Relaxed surfaces of MgAs2O6 (P-31m)

Miller indices refer to the conventional cell with roughly a = 4.8 Å, c = 4.4 Å. A slab's termination, or an adsorbate's site, needn't be the most stable one. Unless it was free, the lattice is the bulk crystal's, which may come from another functional.

A (10-12) slab with H added as an adsorbate (16 As, 1 H, 8 Mg and 48 O atoms, net moment 1 μB), relaxed in r2SCAN with the first 22 atoms held:
73
Lattice="-9.5433 0 0 -4.7717 -9.4321 0 0 0 22.0668" pbc="T T F"
O -12.361 -8.496 5.833
O -7.59 -8.496 5.833
O -11.573 -5.532 6.038
O -6.801 -5.532 6.038
O -5.641 -0.749 6.494
O -0.869 -0.749 6.494
As -12.248 -6.923 6.653
As -7.477 -6.923 6.653
Mg -7.12 -3.753 6.97
Mg -2.349 -3.753 6.971
O -8.008 -1.728 6.951
O -3.236 -1.729 6.951
O -8.954 -6.567 7.261
O -4.182 -6.567 7.262
As -7.098 -0.095 7.293
As -2.327 -0.094 7.293
O -10.138 -3.127 7.748
O -5.366 -3.127 7.748
O -11.278 -7.82 7.855
O -6.506 -7.82 7.855
As -9.518 -1.344 7.933
As -4.746 -1.345 7.932
O -13.407 -9.232 8.273
O -8.635 -9.236 8.278
O -8.021 -4.378 8.633
O -3.241 -4.384 8.639
O -6.262 -0.785 8.814
O -1.504 -0.784 8.806
Mg -4.806 -7.348 8.935
Mg -9.58 -7.352 8.952
O -10.442 -5.342 9.215
O -5.666 -5.345 9.2
As -9.555 -3.731 9.383
As -4.778 -3.747 9.382
O -8.871 -2.066 9.499
O -4.109 -2.066 9.512
O -7.841 -6.609 10.015
O -12.602 -6.625 10.058
As -11.931 -4.942 10.172
As -7.164 -4.933 10.153
O -6.27 -3.331 10.333
O -11.055 -3.324 10.358
Mg -2.433 -1.31 10.617
O -5.665 -7.904 10.719
Mg -7.031 -1.358 10.688
O -10.44 -7.967 10.763
O -8.695 -4.288 10.906
O -3.91 -4.289 10.914
O -8.076 -8.877 11.247
O -12.844 -8.911 11.285
As -11.942 -7.366 11.615
As -7.205 -7.334 11.579
O -0.694 -0.865 11.677
O -11.344 -5.562 11.8
O -6.573 -5.571 11.761
O -5.39 -0.901 11.942
As -4.852 -8.577 12.233
As -9.577 -8.58 12.334
O -7.779 -2.161 12.345
O -8.698 -6.894 12.537
Mg -4.805 -5.077 12.53
O -3.054 -2.022 12.474
O -3.93 -6.979 12.585
Mg -9.582 -4.96 12.554
As -9.268 -1.744 12.871
O -6.302 -7.916 13.025
H -2.407 -2.545 12.981
O -11.072 -7.895 13.071
O -5.122 -3.403 13.425
O -10.081 -3.109 13.417
As -4.622 -1.764 13.358
O -9.154 -0.189 13.704
O -8.939 -9.292 13.797

A (10-12) slab with H added as an adsorbate (16 As, 1 H, 8 Mg and 48 O atoms, net moment 1 μB), relaxed in r2SCAN with the first 22 atoms held:
73
Lattice="-9.5433 0 0 -4.7717 -9.4321 0 0 0 22.0668" pbc="T T F"
O -12.361 -8.496 5.833
O -7.59 -8.496 5.833
O -11.573 -5.532 6.038
O -6.801 -5.532 6.038
O -5.641 -0.749 6.494
O -0.869 -0.749 6.494
As -12.248 -6.923 6.653
As -7.477 -6.923 6.653
Mg -7.12 -3.753 6.97
Mg -2.349 -3.753 6.971
O -8.008 -1.728 6.951
O -3.236 -1.729 6.951
O -8.954 -6.567 7.261
O -4.182 -6.567 7.262
As -7.098 -0.095 7.293
As -2.327 -0.094 7.293
O -10.138 -3.127 7.748
O -5.366 -3.127 7.748
O -11.278 -7.82 7.855
O -6.506 -7.82 7.855
As -9.518 -1.344 7.933
As -4.746 -1.345 7.932
O -13.405 -9.233 8.278
O -8.637 -9.233 8.281
O -8.021 -4.384 8.629
O -3.234 -4.386 8.637
O -6.263 -0.775 8.812
O -1.498 -0.784 8.807
Mg -4.826 -7.338 8.943
Mg -9.588 -7.337 8.97
O -10.441 -5.355 9.228
O -5.676 -5.346 9.182
As -4.778 -3.75 9.371
As -9.547 -3.74 9.38
O -8.869 -2.065 9.497
O -4.098 -2.074 9.493
O -7.855 -6.604 10.044
O -12.604 -6.613 10.051
As -11.93 -4.926 10.177
As -7.16 -4.931 10.156
O -11.036 -3.331 10.348
O -6.269 -3.329 10.321
Mg -7.081 -1.364 10.627
Mg -2.378 -1.363 10.632
O -5.704 -7.902 10.743
O -10.49 -7.934 10.901
O -8.687 -4.271 10.906
O -3.931 -4.308 10.9
O -12.858 -8.868 11.323
O -8.051 -8.881 11.296
As -12.013 -7.305 11.63
As -7.238 -7.278 11.647
O -0.678 -0.862 11.735
O -11.361 -5.553 11.825
O -6.538 -5.54 11.755
O -5.381 -0.976 11.792
As -4.901 -8.575 12.236
O -2.974 -2.198 12.311
O -7.746 -2.078 12.325
As -9.536 -8.738 12.352
O -4.011 -6.921 12.566
O -8.646 -6.777 12.614
Mg -4.807 -5.017 12.564
Mg -9.564 -4.913 12.594
As -9.224 -1.732 12.932
As -4.431 -1.938 13.026
O -6.33 -7.922 13.066
O -11.302 -7.759 13.28
O -5.119 -3.36 13.542
O -9.891 -3.122 13.547
O -9.106 -0.135 13.729
H -11.921 -8.331 13.766
O -4.393 -0.56 14.03

A (10-12) slab with H added as an adsorbate (16 As, 1 H, 8 Mg and 48 O atoms, net moment 1 μB), relaxed in r2SCAN with the first 22 atoms held:
73
Lattice="-9.5433 0 0 -4.7717 -9.4321 0 0 0 22.0668" pbc="T T F"
O -12.361 -8.496 5.833
O -7.59 -8.496 5.833
O -11.573 -5.532 6.038
O -6.801 -5.532 6.038
O -5.641 -0.749 6.494
O -0.869 -0.749 6.494
As -12.248 -6.923 6.653
As -7.477 -6.923 6.653
Mg -7.12 -3.753 6.97
Mg -2.349 -3.753 6.971
O -8.008 -1.728 6.951
O -3.236 -1.729 6.951
O -8.954 -6.567 7.261
O -4.182 -6.567 7.262
As -7.098 -0.095 7.293
As -2.327 -0.094 7.293
O -10.138 -3.127 7.748
O -5.366 -3.127 7.748
O -11.278 -7.82 7.855
O -6.506 -7.82 7.855
As -9.518 -1.344 7.933
As -4.746 -1.345 7.932
O -13.41 -9.234 8.273
O -8.633 -9.232 8.276
O -8.011 -4.385 8.641
O -3.25 -4.378 8.627
O -6.274 -0.786 8.806
O -1.492 -0.781 8.816
Mg -9.579 -7.351 8.935
Mg -4.805 -7.353 8.949
O -5.674 -5.352 9.218
O -10.44 -5.342 9.188
As -9.55 -3.748 9.378
As -4.783 -3.737 9.379
O -8.886 -2.064 9.515
O -4.099 -2.068 9.495
O -12.606 -6.608 9.998
O -7.842 -6.626 10.075
As -11.934 -4.931 10.146
As -7.159 -4.937 10.178
O -11.043 -3.329 10.329
O -6.273 -3.331 10.354
O -10.424 -7.912 10.729
Mg -2.316 -1.355 10.666
Mg -7.187 -1.348 10.658
O -5.689 -7.974 10.796
O -8.69 -4.291 10.911
O -3.922 -4.295 10.899
O -12.832 -8.865 11.213
O -8.073 -8.905 11.317
As -11.967 -7.329 11.56
As -7.216 -7.341 11.65
O -11.322 -5.58 11.739
O -5.456 -0.884 11.693
O -6.586 -5.554 11.806
O -0.696 -0.939 12.056
As -9.643 -8.617 12.25
As -4.832 -8.504 12.31
O -3.025 -2.152 12.31
O -7.773 -2.037 12.438
O -3.901 -6.82 12.52
Mg -9.57 -5.115 12.523
O -8.739 -6.986 12.613
Mg -4.82 -4.916 12.573
As -4.5 -1.779 12.91
O -11.108 -7.948 13.026
O -6.335 -7.82 13.116
As -9.283 -1.998 13.084
O -9.955 -3.466 13.436
O -5.183 -3.16 13.536
O -4.405 -0.206 13.731
O -9.253 -1.074 14.567
H -8.332 -0.846 14.753

A (10-12) slab with H added as an adsorbate (16 As, 1 H, 8 Mg and 48 O atoms, net moment 1 μB), relaxed in r2SCAN with the first 22 atoms held:
73
Lattice="-9.5433 0 0 -4.7717 -9.4321 0 0 0 22.0668" pbc="T T F"
O -12.361 -8.496 5.833
O -7.59 -8.496 5.833
O -11.573 -5.532 6.038
O -6.801 -5.532 6.038
O -5.641 -0.749 6.494
O -0.869 -0.749 6.494
As -12.248 -6.923 6.653
As -7.477 -6.923 6.653
Mg -7.12 -3.753 6.97
Mg -2.349 -3.753 6.971
O -8.008 -1.728 6.951
O -3.236 -1.729 6.951
O -8.954 -6.567 7.261
O -4.182 -6.567 7.262
As -7.098 -0.095 7.293
As -2.327 -0.094 7.293
O -10.138 -3.127 7.748
O -5.366 -3.127 7.748
O -11.278 -7.82 7.855
O -6.506 -7.82 7.855
As -9.518 -1.344 7.933
As -4.746 -1.345 7.932
O -13.411 -9.234 8.272
O -8.633 -9.233 8.275
O -8.009 -4.386 8.641
O -3.25 -4.376 8.625
O -6.275 -0.788 8.807
O -1.492 -0.782 8.816
Mg -9.578 -7.353 8.933
Mg -4.805 -7.354 8.946
O -5.672 -5.352 9.219
O -10.437 -5.341 9.187
As -9.549 -3.748 9.376
As -4.783 -3.737 9.38
O -8.884 -2.066 9.514
O -4.098 -2.068 9.497
O -12.602 -6.606 9.993
O -7.842 -6.627 10.075
As -11.933 -4.929 10.143
As -7.158 -4.94 10.178
O -11.043 -3.329 10.328
O -6.274 -3.332 10.359
O -10.416 -7.914 10.724
Mg -7.196 -1.352 10.671
Mg -2.319 -1.362 10.665
O -5.686 -7.967 10.785
O -8.687 -4.288 10.913
O -3.92 -4.293 10.899
O -12.826 -8.862 11.196
O -8.072 -8.91 11.314
As -11.958 -7.328 11.553
As -7.212 -7.348 11.647
O -11.319 -5.581 11.735
O -5.459 -0.887 11.693
O -6.585 -5.559 11.806
O -0.699 -0.949 12.012
As -9.641 -8.621 12.248
As -4.818 -8.507 12.29
O -3.023 -2.146 12.328
O -3.896 -6.826 12.511
Mg -9.563 -5.13 12.516
O -7.79 -2.003 12.477
O -8.731 -6.994 12.614
Mg -4.819 -4.925 12.568
As -4.51 -1.784 12.91
O -11.102 -7.944 13.019
O -6.327 -7.833 13.11
As -9.314 -2.004 13.076
O -9.965 -3.487 13.427
O -5.184 -3.171 13.53
O -4.401 -0.211 13.728
O -9.31 -1.078 14.556
H -0.644 -1.111 14.962

A (10-12) slab with H added as an adsorbate (16 As, 1 H, 8 Mg and 48 O atoms, net moment 1 μB), relaxed in r2SCAN with the first 22 atoms held:
73
Lattice="-9.5433 0 0 -4.7717 -9.4321 0 0 0 22.0668" pbc="T T F"
O -12.361 -8.496 5.833
O -7.59 -8.496 5.833
O -11.573 -5.532 6.038
O -6.801 -5.532 6.038
O -5.641 -0.749 6.494
O -0.869 -0.749 6.494
As -12.248 -6.923 6.653
As -7.477 -6.923 6.653
Mg -7.12 -3.753 6.97
Mg -2.349 -3.753 6.971
O -8.008 -1.728 6.951
O -3.236 -1.729 6.951
O -8.954 -6.567 7.261
O -4.182 -6.567 7.262
As -7.098 -0.095 7.293
As -2.327 -0.094 7.293
O -10.138 -3.127 7.748
O -5.366 -3.127 7.748
O -11.278 -7.82 7.855
O -6.506 -7.82 7.855
As -9.518 -1.344 7.933
As -4.746 -1.345 7.932
O -13.411 -9.234 8.272
O -8.633 -9.232 8.275
O -8.009 -4.386 8.642
O -3.25 -4.376 8.626
O -6.275 -0.788 8.807
O -1.492 -0.782 8.816
Mg -9.578 -7.353 8.933
Mg -4.805 -7.353 8.947
O -5.672 -5.352 9.219
O -10.437 -5.341 9.187
As -9.548 -3.748 9.376
As -4.782 -3.736 9.38
O -8.883 -2.066 9.513
O -4.098 -2.068 9.497
O -12.602 -6.606 9.994
O -7.841 -6.627 10.074
As -11.933 -4.93 10.143
As -7.158 -4.939 10.178
O -11.042 -3.329 10.329
O -6.273 -3.331 10.358
O -10.416 -7.913 10.724
Mg -7.193 -1.351 10.668
Mg -2.317 -1.361 10.666
O -5.686 -7.97 10.787
O -8.687 -4.288 10.913
O -3.92 -4.293 10.899
O -12.824 -8.863 11.199
O -8.071 -8.909 11.313
As -11.958 -7.328 11.554
As -7.211 -7.347 11.647
O -11.319 -5.58 11.735
O -5.456 -0.887 11.694
O -6.584 -5.558 11.806
O -0.691 -0.949 12.016
As -9.64 -8.619 12.249
As -4.819 -8.507 12.293
O -3.022 -2.147 12.325
O -3.897 -6.825 12.513
Mg -9.564 -5.128 12.516
O -7.786 -2.007 12.469
O -8.731 -6.991 12.613
Mg -4.818 -4.922 12.568
As -4.506 -1.782 12.912
O -11.1 -7.942 13.02
O -6.328 -7.833 13.111
As -9.304 -2.006 13.078
O -9.962 -3.487 13.433
O -5.182 -3.169 13.531
O -4.397 -0.207 13.728
O -9.292 -1.092 14.564
H -10.119 -1.241 15.04

A (10-12) slab with H added as an adsorbate (16 As, 1 H, 8 Mg and 48 O atoms, net moment 1 μB), relaxed in r2SCAN with the first 22 atoms held:
73
Lattice="-9.5433 0 0 -4.7717 -9.4321 0 0 0 22.0668" pbc="T T F"
O -12.361 -8.496 5.833
O -7.59 -8.496 5.833
O -11.573 -5.532 6.038
O -6.801 -5.532 6.038
O -5.641 -0.749 6.494
O -0.869 -0.749 6.494
As -12.248 -6.923 6.653
As -7.477 -6.923 6.653
Mg -7.12 -3.753 6.97
Mg -2.349 -3.753 6.971
O -8.008 -1.728 6.951
O -3.236 -1.729 6.951
O -8.954 -6.567 7.261
O -4.182 -6.567 7.262
As -7.098 -0.095 7.293
As -2.327 -0.094 7.293
O -10.138 -3.127 7.748
O -5.366 -3.127 7.748
O -11.278 -7.82 7.855
O -6.506 -7.82 7.855
As -9.518 -1.344 7.933
As -4.746 -1.345 7.932
O -13.405 -9.233 8.275
O -8.639 -9.234 8.272
O -8.022 -4.383 8.63
O -3.24 -4.382 8.636
O -6.263 -0.782 8.813
O -1.503 -0.79 8.81
Mg -9.577 -7.352 8.943
Mg -4.807 -7.355 8.931
O -10.441 -5.345 9.214
O -5.667 -5.345 9.193
As -9.553 -3.733 9.381
As -4.779 -3.745 9.377
O -8.864 -2.07 9.499
O -4.114 -2.067 9.513
O -7.828 -6.615 10.01
O -12.615 -6.621 10.059
As -7.163 -4.939 10.146
As -11.931 -4.938 10.166
O -6.274 -3.333 10.331
O -11.047 -3.331 10.357
O -10.445 -7.921 10.749
O -5.65 -7.931 10.724
Mg -2.433 -1.384 10.701
Mg -7.041 -1.337 10.668
O -8.69 -4.293 10.909
O -3.915 -4.293 10.902
O -8.076 -8.871 11.237
O -12.832 -8.911 11.296
As -11.953 -7.348 11.615
As -7.185 -7.346 11.57
O -0.659 -0.91 11.707
O -11.361 -5.553 11.799
O -6.555 -5.584 11.755
O -5.424 -0.816 11.928
As -4.842 -8.609 12.245
As -9.584 -8.531 12.296
O -7.729 -2.142 12.359
O -8.682 -6.884 12.529
Mg -4.779 -5.09 12.497
O -3.078 -2.141 12.467
O -3.932 -6.984 12.594
Mg -9.598 -4.961 12.561
As -9.242 -1.78 12.922
O -6.296 -7.941 13.026
O -11.058 -7.853 13.067
H -6.361 -3.121 13.109
O -5.432 -3.385 13.29
As -4.445 -1.632 13.253
O -9.893 -3.183 13.529
O -9.127 -0.206 13.725
O -8.916 -9.28 13.755

A (10-12) slab (16 As, 8 Mg and 48 O atoms), relaxed in r2SCAN with the first 22 atoms held:
72
Lattice="-9.5433 0 0 -4.7717 -9.4321 0 0 0 22.0668" pbc="T T F"
O -12.361 -8.496 5.833
O -7.59 -8.496 5.833
O -11.573 -5.532 6.038
O -6.801 -5.532 6.038
O -5.641 -0.749 6.494
O -0.869 -0.749 6.494
As -12.248 -6.923 6.653
As -7.477 -6.923 6.653
Mg -7.12 -3.753 6.97
Mg -2.349 -3.753 6.971
O -8.008 -1.728 6.951
O -3.236 -1.729 6.951
O -8.954 -6.567 7.261
O -4.182 -6.567 7.262
As -7.098 -0.095 7.293
As -2.327 -0.094 7.293
O -10.138 -3.127 7.748
O -5.366 -3.127 7.748
O -11.278 -7.82 7.855
O -6.506 -7.82 7.855
As -9.518 -1.344 7.933
As -4.746 -1.345 7.932
O -13.406 -9.234 8.278
O -8.634 -9.234 8.278
O -8.012 -4.385 8.647
O -3.241 -4.385 8.647
O -6.267 -0.78 8.806
O -1.496 -0.779 8.806
Mg -9.583 -7.336 8.951
Mg -4.811 -7.337 8.952
O -10.443 -5.346 9.219
O -5.671 -5.346 9.22
As -9.549 -3.744 9.381
As -4.778 -3.744 9.381
O -8.871 -2.069 9.495
O -4.099 -2.069 9.495
O -12.609 -6.602 10.071
O -7.838 -6.602 10.071
As -11.931 -4.927 10.185
As -7.159 -4.927 10.186
O -11.038 -3.325 10.347
O -6.266 -3.325 10.347
Mg -7.125 -1.335 10.614
Mg -2.356 -1.335 10.615
O -10.442 -7.893 10.759
O -5.67 -7.893 10.759
O -8.696 -4.287 10.919
O -3.924 -4.286 10.92
O -12.847 -8.87 11.285
O -8.075 -8.87 11.287
As -11.962 -7.328 11.632
As -7.191 -7.327 11.633
O -5.43 -0.852 11.711
O -0.66 -0.853 11.71
O -11.342 -5.545 11.818
O -6.57 -5.545 11.818
As -9.611 -8.577 12.273
As -4.839 -8.579 12.272
O -7.755 -2.105 12.303
O -2.984 -2.104 12.306
O -8.701 -6.943 12.615
O -3.93 -6.944 12.614
Mg -9.589 -4.92 12.596
Mg -4.817 -4.919 12.596
As -9.233 -1.75 12.911
As -4.461 -1.748 12.914
O -11.068 -7.923 13.071
O -6.296 -7.924 13.07
O -9.907 -3.141 13.528
O -5.137 -3.139 13.528
O -9.119 -0.177 13.731
O -4.348 -0.175 13.733
